Relaxed structures from a DFT study of interstitial H in amorphous Ga2O3

They can include metastable forms and reference structures, such as a clean host or a free molecule. Learned potentials proposed many of the starting structures, and made any amorphous part.

A periodic cell (Ga72HO108, net moment 1 μB), relaxed in r2SCAN:
181
Lattice="12.8758 0 0 0 12.8758 0 0 0 12.8758" pbc="T T T"
O 0.053 3.112 0.074
Ga 1.089 7.591 0.099
O 2.592 8.802 0.126
O 1.706 0.787 0.154
O 2.981 3.477 0.191
Ga 11.126 9.445 0.152
O 7.868 6.249 0.354
O 1.244 11.048 0.389
Ga 11.34 2.204 0.718
Ga 3.885 7.674 0.67
O 2.543 6.412 0.828
Ga 1.538 2.454 0.89
O 12.674 8.702 0.903
O 12.018 0.449 1.04
Ga 4.758 3.15 0.953
O 8.288 12.073 1.008
O 4.663 1.257 1.155
O 10.75 4.337 1.217
Ga 6.943 10.785 1.224
O 6.334 4.136 1.318
Ga 6.646 7.417 1.255
O 7.61 9.05 1.376
O 9.54 2.055 1.467
Ga 12.214 5.41 1.52
H 3.397 10.027 1.78
O 10.456 9.42 1.9
O 4.997 8.287 1.999
Ga 8.844 0.505 2.179
Ga 2.641 5.176 2.192
Ga 1.274 10.656 2.168
O 5.567 11.478 2.259
O 3.867 3.78 2.549
O 0.812 4.832 2.506
Ga 5.51 0.444 2.609
O 11.458 6.722 2.597
O 11.755 2.341 2.653
Ga 11.974 8.493 2.655
O 7.189 1.186 2.814
O 1.58 2.334 2.755
Ga 8.886 9.242 2.795
Ga 11.962 0.283 2.91
Ga 7.036 4.71 2.895
O 6.472 6.453 2.942
O 2.685 11.549 2.924
Ga 10.015 3.205 3.018
O 0.999 8.964 3.049
O 8.855 4.718 3.097
Ga 4.187 10.569 3.246
O 12.78 11.444 3.198
O 10.162 12.79 3.347
O 3.368 6.335 3.481
Ga 0.124 3.369 3.573
O 8.947 7.561 3.624
O 8.041 10.655 3.559
Ga 10.128 5.999 3.696
Ga 4.946 7.39 3.703
Ga 3.19 2.494 3.798
O 4.445 1.058 3.987
O 11.22 4.379 4.077
O 6.416 3.638 4.288
O 3.786 8.952 4.282
O 11.43 9.107 4.397
O 9.243 2.17 4.46
Ga 2.013 8.505 4.501
Ga 7.396 2.017 4.565
O 12.238 0.918 4.7
O 6.191 8.413 4.712
Ga 12.582 10.491 4.819
O 4.652 11.281 4.947
Ga 7.681 7.387 4.991
Ga 10.354 0.708 5.127
O 2.278 1.425 5.165
O 3.121 3.85 5.244
Ga 7.825 11.441 5.169
O 6.933 0.273 5.251
O 0.433 3.839 5.345
Ga 3.18 5.677 5.261
O 10.75 6.451 5.433
Ga 3.593 12.857 5.401
O 1.797 6.962 5.454
O 4.995 6.116 5.589
O 1.152 9.632 5.695
O 7.742 5.676 5.822
Ga 10.53 8.244 5.787
Ga 5.24 9.694 5.753
Ga 11.844 4.925 5.893
Ga 0.544 0.212 6.01
Ga 6.211 4.516 5.978
O 9.348 12.101 5.979
O 8.721 8.467 6.12
O 12.053 11.668 6.113
O 2.097 12.015 6.146
Ga 1.727 2.852 6.23
O 6.85 10.471 6.455
O 6.863 2.651 6.566
Ga 6.298 0.799 6.889
O 10.368 1.373 6.934
O 4.527 0.454 7.081
O 4.528 8.695 7.14
O 0.548 1.609 7.206
O 11.265 9.129 7.21
O 12.827 5.965 7.266
Ga 1.37 7.106 7.284
Ga 1.905 10.425 7.256
O 11.027 4.181 7.454
O 3.001 6.151 7.522
Ga 5.026 6.894 7.499
Ga 8.29 6.035 7.632
Ga 7.555 9.116 7.571
Ga 9.334 0.006 7.676
O 5.25 4.863 7.737
O 6.909 7.327 7.733
Ga 11.671 10.872 7.829
O 2.4 3.187 7.918
O 7.667 0.631 8.103
Ga 11.034 2.499 8.216
O 9.884 6.638 8.235
O 1.441 8.673 8.241
O 0.561 11.329 8.193
Ga 7.824 2.62 8.327
O 3.486 10.792 8.265
Ga 3.409 4.594 8.365
O 7.747 4.501 8.464
Ga 11.531 5.651 8.614
Ga 3.895 12.567 8.677
Ga 10.528 8.444 8.818
O 8.921 9.297 8.808
O 10.513 12.031 8.754
Ga 1.274 2.019 8.951
Ga 4.572 9.336 9.004
O 6.419 9.865 9.11
O 2.269 0.407 9.269
O 9.414 2.344 9.271
O 6.239 2.576 9.387
Ga 6.02 4.413 9.45
O 4.779 7.436 9.413
O 12.335 2.275 9.462
O 11.873 7.383 9.468
O 11.656 9.95 9.648
Ga 0.42 8.969 9.836
Ga 1.033 12.012 9.808
O 5.274 12.599 9.914
O 4.079 4.405 10.034
O 12.233 4.984 10.249
Ga 7.861 9.72 10.288
O 1.59 3.011 10.553
O 1.511 10.408 10.555
Ga 10.796 11.677 10.672
O 6.586 5.49 10.814
Ga 5.895 7.205 10.845
O 4.229 9.738 10.819
Ga 5.789 1.58 10.889
O 12.614 12.695 10.86
Ga 12.63 3.326 11.03
O 9.011 10.883 11.021
Ga 9.154 1.961 11.109
O 7.554 8.082 11.082
O 3.947 1.474 11.246
Ga 3.292 3.242 11.239
Ga 11.88 6.639 11.245
O 0.645 7.788 11.206
Ga 5.193 11.256 11.178
O 7.428 0.978 11.438
O 10.059 5.836 11.418
O 9.885 0.313 11.526
O 10.812 2.82 11.787
O 10.427 8.212 11.906
O 5.505 3.244 12.038
O 8.379 3.537 11.97
Ga 8.911 7.173 11.99
Ga 2.61 10.316 12.005
Ga 8.277 12.282 12.004
O 6.675 11.018 12.207
Ga 9.929 4.362 12.446
Ga 6.892 4.519 12.425
O 11.431 11.06 12.356
O 3.846 11.666 12.426
O 5.372 7.18 12.62
Ga 0.018 12.297 12.672
Ga 3.46 0.515 12.771
O 12.751 6.112 12.845

A periodic cell (Ga72HO108, net moment 1 μB), relaxed in HSE06:
181
Lattice="12.8758 0 0 0 12.8758 0 0 0 12.8758" pbc="T T T"
O 0.058 3.103 0.068
Ga 1.086 7.595 0.09
O 2.587 8.796 0.097
O 1.715 0.79 0.168
O 2.985 3.47 0.181
Ga 11.124 9.437 0.163
O 7.859 6.258 0.347
O 1.228 11.048 0.385
Ga 11.35 2.211 0.733
Ga 3.88 7.686 0.659
O 2.545 6.425 0.839
Ga 1.543 2.455 0.89
Ga 4.758 3.151 0.947
O 12.677 8.703 0.912
O 12.021 0.452 1.047
O 8.281 12.085 1.005
O 4.666 1.26 1.157
O 10.767 4.331 1.21
Ga 6.639 7.425 1.243
Ga 6.941 10.795 1.226
O 6.333 4.137 1.318
O 7.599 9.059 1.385
O 9.553 2.062 1.48
Ga 12.216 5.417 1.52
H 3.368 10.111 1.769
O 10.453 9.405 1.907
O 4.992 8.297 1.983
Ga 8.842 0.514 2.174
Ga 2.644 5.188 2.197
Ga 1.258 10.64 2.16
O 5.574 11.484 2.274
O 3.858 3.783 2.536
O 0.814 4.843 2.503
Ga 5.512 0.451 2.609
O 11.455 6.72 2.597
O 11.763 2.34 2.666
Ga 11.971 8.486 2.661
O 7.191 1.186 2.82
O 1.585 2.355 2.753
Ga 8.879 9.236 2.797
Ga 11.954 0.271 2.914
Ga 7.039 4.717 2.891
O 6.463 6.455 2.92
O 2.684 11.529 2.895
Ga 10.023 3.206 3.026
O 8.859 4.718 3.089
O 0.994 8.961 3.059
O 12.78 11.435 3.2
Ga 4.194 10.577 3.255
O 10.154 12.803 3.344
O 3.389 6.335 3.485
Ga 0.131 3.381 3.565
O 8.94 7.559 3.632
O 8.05 10.648 3.571
Ga 10.126 5.998 3.695
Ga 4.951 7.405 3.673
Ga 3.191 2.499 3.796
O 4.439 1.056 3.98
O 11.219 4.384 4.074
O 6.436 3.647 4.293
O 3.79 8.958 4.265
O 11.438 9.1 4.402
O 9.245 2.174 4.465
Ga 2.022 8.51 4.503
Ga 7.4 2.022 4.562
O 12.228 0.889 4.705
O 6.183 8.394 4.719
Ga 12.588 10.482 4.819
Ga 7.681 7.386 5.005
O 4.638 11.277 4.959
Ga 10.35 0.716 5.128
O 2.294 1.436 5.164
O 3.103 3.862 5.231
Ga 7.83 11.449 5.169
O 6.936 0.282 5.255
O 0.42 3.828 5.341
Ga 3.201 5.681 5.257
O 10.755 6.449 5.426
Ga 3.591 12.868 5.413
O 1.831 6.97 5.465
O 5.004 6.095 5.614
O 1.169 9.641 5.69
O 7.744 5.678 5.83
Ga 10.531 8.237 5.783
Ga 5.246 9.69 5.752
Ga 11.844 4.924 5.891
Ga 0.529 0.2 6.022
Ga 6.219 4.52 5.986
O 9.346 12.12 5.975
O 8.726 8.46 6.122
O 12.061 11.647 6.121
O 2.09 12.024 6.143
Ga 1.724 2.853 6.222
O 6.86 10.458 6.44
O 6.856 2.66 6.571
Ga 6.299 0.813 6.887
O 10.379 1.371 6.943
O 4.533 0.451 7.085
O 4.545 8.696 7.142
O 0.561 1.604 7.199
O 11.26 9.123 7.206
O 12.831 5.97 7.259
Ga 1.381 7.1 7.288
Ga 1.901 10.433 7.256
O 11.043 4.181 7.456
O 3.005 6.157 7.549
Ga 5.029 6.892 7.507
Ga 8.289 6.033 7.638
Ga 7.558 9.111 7.567
Ga 9.34 0.011 7.675
O 6.913 7.326 7.724
O 5.248 4.862 7.755
Ga 11.671 10.859 7.834
O 2.388 3.2 7.91
O 7.674 0.644 8.089
Ga 11.025 2.506 8.222
O 9.889 6.625 8.228
O 1.426 8.672 8.234
O 0.558 11.326 8.196
Ga 7.818 2.625 8.333
O 3.486 10.791 8.255
Ga 3.41 4.592 8.369
O 7.739 4.502 8.466
Ga 11.541 5.649 8.61
O 10.499 12.008 8.749
Ga 3.891 12.562 8.677
Ga 10.533 8.43 8.805
O 8.924 9.273 8.805
Ga 1.275 2.018 8.939
Ga 4.586 9.341 9
O 6.432 9.864 9.101
O 2.263 0.402 9.268
O 9.409 2.352 9.273
O 6.241 2.578 9.393
O 4.8 7.446 9.415
O 12.337 2.271 9.453
Ga 6.012 4.409 9.457
O 11.864 7.37 9.471
O 11.658 9.937 9.639
Ga 0.422 8.969 9.833
Ga 1.027 12.01 9.808
O 5.261 12.598 9.918
O 4.071 4.387 10.036
O 12.225 4.974 10.25
Ga 7.87 9.704 10.275
O 1.584 3.003 10.542
O 1.509 10.409 10.553
Ga 10.78 11.671 10.671
O 6.572 5.479 10.824
Ga 5.903 7.198 10.848
O 4.23 9.756 10.805
Ga 5.792 1.594 10.899
O 12.605 12.674 10.863
Ga 12.629 3.316 11.024
O 8.989 10.888 11.01
Ga 9.155 1.958 11.109
O 7.561 8.075 11.078
Ga 3.276 3.23 11.235
Ga 11.882 6.63 11.244
O 0.631 7.788 11.202
Ga 5.186 11.264 11.185
O 3.954 1.477 11.256
O 7.428 0.981 11.435
O 10.066 5.835 11.437
O 9.872 0.304 11.513
O 10.817 2.808 11.792
O 10.421 8.208 11.925
O 5.523 3.234 12.045
O 8.391 3.536 11.977
Ga 8.913 7.169 11.994
Ga 2.603 10.322 12.003
Ga 8.264 12.282 12.001
O 6.661 11.039 12.222
Ga 9.943 4.352 12.444
Ga 6.902 4.509 12.43
O 11.409 11.051 12.357
O 3.833 11.67 12.42
O 5.369 7.199 12.614
Ga 12.867 12.284 12.674
Ga 3.461 0.518 12.777
O 12.75 6.121 12.848

A periodic cell (Ga72HO108, charge -1), relaxed in r2SCAN:
181
Lattice="12.8758 0 0 0 12.8758 0 0 0 12.8758" pbc="T T T"
O 0.05 3.086 0.058
Ga 1.106 7.555 0.07
O 1.723 0.788 0.156
O 2.982 3.483 0.17
Ga 11.17 9.409 0.163
O 7.873 6.249 0.361
O 1.319 11.075 0.535
Ga 11.35 2.176 0.713
Ga 3.894 7.674 0.662
O 2.554 6.404 0.838
Ga 1.546 2.462 0.875
Ga 4.76 3.166 0.938
O 12.699 8.633 0.903
O 8.289 12.071 1.002
O 12.025 0.429 1.057
O 4.67 1.276 1.135
O 10.76 4.352 1.223
Ga 6.934 10.79 1.225
O 6.335 4.157 1.309
Ga 6.65 7.411 1.267
O 7.618 9.053 1.367
O 9.554 2.055 1.462
Ga 12.218 5.439 1.518
O 10.494 9.44 1.906
O 5.016 8.238 1.993
H 3.211 9.97 1.954
Ga 8.842 0.507 2.172
Ga 2.641 5.183 2.204
O 5.53 11.503 2.201
Ga 1.501 10.84 2.355
O 3.873 3.797 2.534
O 0.81 4.85 2.507
Ga 5.507 0.458 2.597
O 11.492 6.751 2.61
O 11.766 2.341 2.65
O 1.591 2.366 2.731
Ga 12.03 8.535 2.667
O 7.192 1.197 2.792
Ga 8.909 9.253 2.776
Ga 11.961 0.288 2.933
Ga 7.053 4.712 2.888
Ga 10.029 3.208 3.015
O 6.508 6.456 2.98
O 8.874 4.725 3.092
O 1.001 9.081 3.121
Ga 4.1 10.592 3.16
O 12.825 11.494 3.247
O 10.154 12.791 3.344
O 2.717 11.871 3.355
O 3.359 6.332 3.499
O 8.04 10.657 3.537
Ga 0.136 3.38 3.564
O 8.975 7.57 3.607
Ga 10.155 6.011 3.688
Ga 4.939 7.393 3.711
Ga 3.204 2.506 3.788
O 4.48 1.115 3.978
O 11.233 4.382 4.074
O 6.418 3.641 4.266
O 3.787 8.929 4.324
O 11.436 9.124 4.409
O 9.237 2.178 4.451
Ga 2.019 8.5 4.53
Ga 7.385 2.017 4.554
O 12.195 0.931 4.727
O 6.201 8.402 4.706
Ga 12.613 10.488 4.835
Ga 7.684 7.368 4.948
O 4.714 11.258 4.879
Ga 10.323 0.707 5.13
O 2.22 1.419 5.099
Ga 3.393 12.705 5.062
O 6.954 0.272 5.228
O 3.133 3.844 5.244
Ga 7.81 11.434 5.155
O 0.45 3.844 5.339
Ga 3.169 5.676 5.277
O 10.766 6.452 5.431
O 1.767 6.947 5.464
O 4.989 6.111 5.593
O 1.164 9.622 5.744
Ga 5.227 9.688 5.713
O 7.735 5.668 5.806
Ga 10.529 8.247 5.781
Ga 11.857 4.921 5.892
Ga 0.513 0.219 6.02
Ga 6.203 4.506 5.963
O 9.344 12.082 5.973
O 8.716 8.438 6.108
O 12.056 11.655 6.138
Ga 1.741 2.827 6.214
O 2.062 12.038 6.212
O 6.852 10.456 6.44
O 6.84 2.646 6.539
Ga 6.236 0.775 6.843
O 10.338 1.365 6.94
O 4.491 0.447 7.043
O 4.547 8.703 7.141
O 0.535 1.625 7.204
O 11.259 9.125 7.215
O 12.826 5.953 7.276
Ga 1.36 7.106 7.301
Ga 1.899 10.438 7.286
O 11.027 4.166 7.445
O 2.996 6.146 7.515
Ga 5.031 6.9 7.495
Ga 8.281 6.021 7.609
Ga 7.549 9.105 7.553
O 5.252 4.862 7.733
O 6.91 7.316 7.739
Ga 9.311 12.861 7.673
Ga 11.663 10.867 7.846
O 2.404 3.179 7.906
O 7.638 0.625 8.057
Ga 11.021 2.486 8.217
O 9.871 6.623 8.217
Ga 7.807 2.591 8.296
O 1.439 8.663 8.276
O 3.469 10.787 8.295
O 0.549 11.298 8.254
O 7.749 4.48 8.439
Ga 3.416 4.585 8.35
Ga 11.513 5.639 8.608
Ga 3.893 12.584 8.615
Ga 10.517 8.429 8.811
O 8.918 9.294 8.793
O 10.502 12.03 8.765
Ga 1.272 2.016 8.942
Ga 4.577 9.341 9.003
O 6.428 9.867 9.103
O 2.266 0.409 9.27
O 9.396 2.329 9.267
O 6.237 2.577 9.377
Ga 6.032 4.412 9.437
O 4.78 7.436 9.409
O 12.326 2.251 9.464
O 11.844 7.361 9.463
O 11.639 9.938 9.665
Ga 1.047 12.023 9.845
Ga 0.42 8.992 9.858
O 5.261 12.612 9.902
O 4.081 4.414 10.024
O 12.212 4.963 10.24
Ga 7.867 9.718 10.279
O 1.585 3.021 10.537
O 1.487 10.426 10.64
Ga 10.814 11.668 10.695
O 6.602 5.491 10.798
Ga 5.897 7.205 10.839
O 4.246 9.745 10.816
Ga 5.784 1.56 10.856
O 12.63 12.697 10.91
Ga 12.622 3.313 11.023
O 9.027 10.867 11.031
Ga 9.148 1.953 11.105
O 7.562 8.079 11.074
O 3.943 1.488 11.225
Ga 3.291 3.252 11.222
Ga 11.867 6.623 11.238
O 0.605 7.773 11.193
Ga 5.194 11.264 11.159
O 7.428 0.969 11.422
O 10.047 5.822 11.421
O 9.886 0.302 11.537
O 10.805 2.809 11.788
O 10.432 8.194 11.923
O 5.51 3.247 12.027
O 8.379 3.529 11.98
Ga 8.909 7.17 11.993
Ga 8.273 12.27 11.999
Ga 2.615 10.332 12.075
O 6.678 11.022 12.195
Ga 6.892 4.52 12.413
O 11.482 11.024 12.364
O 3.861 11.682 12.425
Ga 9.931 4.351 12.458
O 5.383 7.162 12.611
Ga 0.054 12.257 12.723
Ga 3.476 0.535 12.752
O 12.77 6.063 12.815
O 2.61 8.719 12.862

A periodic cell (Ga72HO108, charge -1), relaxed in HSE06:
181
Lattice="12.8758 0 0 0 12.8758 0 0 0 12.8758" pbc="T T T"
O 0.055 3.08 0.051
Ga 1.102 7.562 0.066
O 1.732 0.792 0.164
O 2.987 3.479 0.159
Ga 11.165 9.402 0.175
O 7.863 6.257 0.353
O 1.304 11.079 0.538
Ga 3.89 7.679 0.648
Ga 11.36 2.189 0.729
O 2.555 6.414 0.843
Ga 1.553 2.464 0.87
Ga 4.762 3.166 0.929
O 12.698 8.633 0.913
O 8.28 12.085 1
O 12.028 0.436 1.065
O 4.676 1.278 1.128
O 10.776 4.345 1.216
Ga 6.933 10.799 1.227
O 6.338 4.152 1.306
Ga 6.644 7.417 1.256
O 7.607 9.062 1.378
O 9.565 2.063 1.477
Ga 12.217 5.447 1.52
O 10.489 9.426 1.916
H 3.212 9.964 1.947
O 5.01 8.24 1.978
Ga 8.838 0.518 2.167
Ga 2.643 5.192 2.207
O 5.533 11.508 2.208
Ga 1.486 10.835 2.355
O 3.866 3.799 2.518
O 0.811 4.864 2.505
Ga 5.507 0.463 2.592
O 11.486 6.75 2.611
O 11.772 2.341 2.665
O 1.595 2.391 2.723
Ga 12.027 8.53 2.673
O 7.191 1.194 2.801
Ga 8.9 9.247 2.781
Ga 11.949 0.279 2.938
Ga 7.055 4.716 2.882
Ga 10.034 3.21 3.026
O 6.495 6.453 2.953
O 8.877 4.726 3.085
O 0.998 9.082 3.131
Ga 4.098 10.597 3.156
O 12.818 11.488 3.254
O 2.705 11.86 3.346
O 10.143 12.805 3.341
O 3.377 6.328 3.501
O 8.048 10.653 3.55
Ga 0.141 3.393 3.556
O 8.965 7.568 3.617
Ga 10.151 6.011 3.689
Ga 4.943 7.401 3.687
Ga 3.202 2.514 3.781
O 4.465 1.11 3.959
O 11.231 4.388 4.071
O 6.436 3.65 4.271
O 3.793 8.929 4.312
O 11.446 9.115 4.416
O 9.236 2.182 4.458
Ga 2.029 8.507 4.534
Ga 7.386 2.021 4.556
O 12.183 0.904 4.733
O 6.196 8.384 4.71
Ga 12.618 10.479 4.839
O 4.693 11.253 4.88
Ga 7.687 7.372 4.968
Ga 3.366 12.702 5.032
Ga 10.316 0.715 5.131
O 2.226 1.428 5.085
O 6.95 0.281 5.236
O 3.116 3.853 5.229
Ga 7.811 11.445 5.156
O 0.437 3.833 5.335
Ga 3.186 5.68 5.275
O 10.77 6.45 5.426
O 1.797 6.956 5.471
O 4.997 6.094 5.612
O 1.179 9.629 5.742
Ga 5.229 9.685 5.705
O 7.74 5.671 5.813
Ga 10.533 8.241 5.781
Ga 11.858 4.92 5.892
Ga 0.494 0.208 6.032
Ga 6.214 4.51 5.97
O 9.338 12.103 5.971
O 8.725 8.438 6.112
O 12.061 11.635 6.148
Ga 1.738 2.824 6.203
O 2.05 12.045 6.199
O 6.858 10.444 6.423
O 6.841 2.656 6.542
Ga 6.236 0.79 6.848
O 10.353 1.362 6.95
O 4.502 0.46 7.073
O 4.563 8.706 7.141
O 0.55 1.619 7.198
O 11.258 9.117 7.215
O 12.829 5.961 7.27
Ga 1.371 7.102 7.303
Ga 1.899 10.449 7.286
O 11.044 4.166 7.449
O 3.001 6.148 7.531
Ga 5.035 6.901 7.497
Ga 7.551 9.104 7.55
Ga 8.282 6.021 7.616
O 5.252 4.861 7.744
O 6.916 7.317 7.726
Ga 9.319 12.867 7.674
O 2.394 3.19 7.895
Ga 11.664 10.854 7.854
O 7.65 0.639 8.047
Ga 11.016 2.493 8.224
O 9.877 6.612 8.212
Ga 7.804 2.597 8.301
Ga 3.419 4.582 8.347
O 1.427 8.661 8.273
O 3.47 10.789 8.287
O 0.549 11.298 8.257
O 7.743 4.483 8.44
Ga 11.525 5.638 8.606
Ga 3.895 12.583 8.624
Ga 10.523 8.416 8.802
O 8.922 9.27 8.791
O 10.491 12.008 8.763
Ga 1.277 2.015 8.931
Ga 4.59 9.348 8.999
O 6.442 9.866 9.093
O 2.26 0.405 9.273
O 9.394 2.339 9.27
O 6.242 2.579 9.381
Ga 6.025 4.408 9.441
O 4.8 7.444 9.406
O 12.331 2.248 9.455
O 11.836 7.349 9.471
O 11.644 9.927 9.66
Ga 1.042 12.021 9.846
Ga 0.426 8.991 9.857
O 5.251 12.609 9.918
O 4.076 4.398 10.02
O 12.206 4.955 10.243
Ga 7.876 9.704 10.267
O 1.583 3.017 10.525
O 1.488 10.427 10.639
Ga 10.801 11.662 10.697
O 6.589 5.482 10.805
Ga 5.904 7.2 10.839
O 4.249 9.755 10.803
Ga 5.788 1.567 10.86
O 12.621 12.674 10.915
Ga 12.623 3.304 11.017
O 9.008 10.87 11.022
Ga 9.151 1.95 11.105
O 7.568 8.072 11.069
O 3.95 1.493 11.231
Ga 3.28 3.244 11.215
Ga 11.869 6.616 11.24
O 0.596 7.775 11.193
Ga 5.187 11.265 11.171
O 7.43 0.973 11.42
O 10.056 5.823 11.44
O 9.874 0.294 11.524
O 10.81 2.797 11.794
O 10.425 8.192 11.941
O 5.524 3.239 12.028
O 8.392 3.528 11.984
Ga 8.91 7.166 11.996
Ga 8.262 12.271 11.996
Ga 2.603 10.338 12.08
O 6.668 11.038 12.209
Ga 6.9 4.509 12.414
O 11.463 11.017 12.37
O 3.847 11.683 12.423
Ga 9.945 4.342 12.454
O 5.38 7.18 12.603
Ga 0.03 12.248 12.728
Ga 3.478 0.538 12.752
O 12.768 6.075 12.821
O 2.606 8.722 12.852

A periodic cell (Ga72HO108, charge +1), relaxed in r2SCAN:
181
Lattice="12.8758 0 0 0 12.8758 0 0 0 12.8758" pbc="T T T"
O 12.7 6.264 0.05
O 0.101 3.099 0.062
Ga 1.08 7.677 0.129
O 3.007 3.533 0.179
Ga 11.042 9.412 0.214
O 1.912 0.798 0.344
O 7.9 6.216 0.318
O 2.504 9.018 0.264
O 1.152 11.366 0.378
H 1.614 12.25 0.619
Ga 11.352 2.276 0.743
O 2.552 6.556 0.843
Ga 3.839 7.893 0.81
Ga 1.588 2.489 0.917
O 12.019 0.495 1.015
Ga 4.789 3.165 0.953
O 12.742 8.97 0.963
O 8.305 12.063 0.976
O 4.796 1.277 1.119
O 10.767 4.331 1.152
Ga 6.722 7.398 1.185
Ga 6.944 10.791 1.201
O 6.384 4.1 1.303
O 7.581 9.04 1.382
O 9.537 2.071 1.461
Ga 12.196 5.417 1.54
O 10.395 9.343 1.936
Ga 1.158 10.317 2.011
Ga 2.649 5.21 2.137
Ga 8.857 0.504 2.153
O 4.807 8.651 2.174
O 5.536 11.465 2.168
O 3.868 3.794 2.529
O 0.818 4.853 2.478
Ga 5.529 0.399 2.598
O 11.38 6.72 2.574
O 2.703 11.027 2.573
O 11.753 2.363 2.653
Ga 11.919 8.458 2.725
O 7.206 1.147 2.817
O 1.581 2.369 2.776
O 6.293 6.47 2.76
Ga 8.817 9.214 2.846
Ga 11.998 0.204 2.874
Ga 7.008 4.75 2.877
Ga 10.001 3.198 3.03
O 8.832 4.725 3.078
O 0.932 8.703 3.093
Ga 4.237 10.337 3.103
O 12.793 11.326 3.115
O 10.19 12.769 3.299
O 3.356 6.339 3.453
O 7.993 10.669 3.537
Ga 0.125 3.384 3.566
O 8.85 7.518 3.64
Ga 10.084 5.995 3.718
Ga 4.918 7.411 3.739
Ga 3.195 2.487 3.787
O 4.411 1.02 3.926
O 11.202 4.395 4.073
O 6.422 3.656 4.269
O 9.246 2.149 4.449
O 11.365 9.136 4.414
Ga 7.396 2.018 4.539
O 3.749 8.853 4.465
O 12.274 0.868 4.634
Ga 1.976 8.425 4.554
O 6.203 8.398 4.714
Ga 12.587 10.483 4.787
O 4.636 11.225 4.807
Ga 10.377 0.676 5.079
Ga 7.679 7.405 5.101
O 6.887 0.297 5.248
O 2.279 1.387 5.158
O 3.131 3.82 5.234
Ga 3.182 5.643 5.212
Ga 7.761 11.457 5.151
O 0.425 3.834 5.342
Ga 3.611 12.792 5.343
O 10.748 6.461 5.435
O 1.778 6.865 5.49
O 4.989 6.091 5.567
O 1.097 9.58 5.704
Ga 5.177 9.677 5.726
O 7.754 5.666 5.847
Ga 10.537 8.245 5.815
Ga 11.844 4.93 5.902
O 9.313 12.108 5.92
Ga 0.587 0.205 5.96
Ga 6.209 4.515 5.973
O 8.735 8.521 6.138
O 12.058 11.671 6.072
O 2.108 11.958 6.102
Ga 1.728 2.83 6.21
O 6.795 10.475 6.438
O 6.858 2.686 6.566
Ga 6.271 0.836 6.889
O 10.404 1.352 6.885
O 4.511 0.416 7.042
O 0.553 1.586 7.182
O 4.532 8.682 7.16
O 11.277 9.115 7.231
Ga 1.885 10.393 7.24
O 12.821 5.952 7.294
Ga 1.384 7.067 7.319
O 11.022 4.179 7.458
Ga 5.006 6.88 7.515
Ga 9.305 0.027 7.606
O 3.028 6.169 7.59
Ga 7.524 9.148 7.567
O 5.263 4.876 7.744
Ga 8.283 6.041 7.668
O 6.899 7.344 7.689
Ga 11.66 10.874 7.767
O 2.405 3.176 7.899
O 7.658 0.662 8.079
Ga 11.052 2.479 8.175
O 9.895 6.635 8.243
O 0.544 11.295 8.183
Ga 7.824 2.649 8.326
O 1.436 8.655 8.254
O 3.451 10.772 8.283
Ga 3.418 4.577 8.357
O 7.754 4.53 8.537
Ga 11.534 5.636 8.637
Ga 3.874 12.555 8.646
O 10.455 11.99 8.663
Ga 10.512 8.437 8.819
O 8.88 9.24 8.827
Ga 1.282 2.01 8.927
Ga 4.56 9.318 8.981
O 6.386 9.889 9.115
O 9.432 2.333 9.231
O 2.246 0.385 9.265
O 12.35 2.282 9.434
O 6.233 2.604 9.366
Ga 6.012 4.444 9.477
O 4.793 7.444 9.452
O 11.88 7.397 9.487
O 11.613 9.955 9.649
Ga 0.386 8.96 9.821
Ga 0.999 12.005 9.791
O 5.274 12.603 9.861
O 4.077 4.416 10.032
O 12.279 4.996 10.278
Ga 7.81 9.691 10.289
O 1.605 2.976 10.547
Ga 10.697 11.593 10.538
O 1.451 10.413 10.586
O 4.247 9.72 10.819
O 12.502 12.641 10.78
Ga 5.815 1.606 10.861
O 6.517 5.519 10.882
Ga 5.838 7.231 10.932
O 8.947 10.895 10.944
Ga 12.655 3.309 11.017
Ga 9.19 1.937 11.065
O 7.526 8.079 11.13
Ga 5.232 11.27 11.119
O 3.969 1.496 11.191
Ga 3.299 3.256 11.23
O 0.665 7.829 11.232
O 10.068 5.824 11.336
Ga 11.901 6.65 11.255
O 7.444 0.974 11.396
O 9.899 0.28 11.477
O 10.845 2.8 11.765
O 8.408 3.526 11.897
Ga 8.919 7.137 11.937
O 10.45 8.162 11.949
Ga 2.718 10.296 11.863
O 5.528 3.232 12.024
Ga 8.277 12.283 11.979
O 6.68 11.002 12.177
O 11.217 10.998 12.323
O 3.849 11.693 12.339
Ga 9.953 4.354 12.374
Ga 6.926 4.47 12.416
Ga 12.511 12.247 12.571
Ga 3.613 0.561 12.744
O 5.333 7.374 12.744
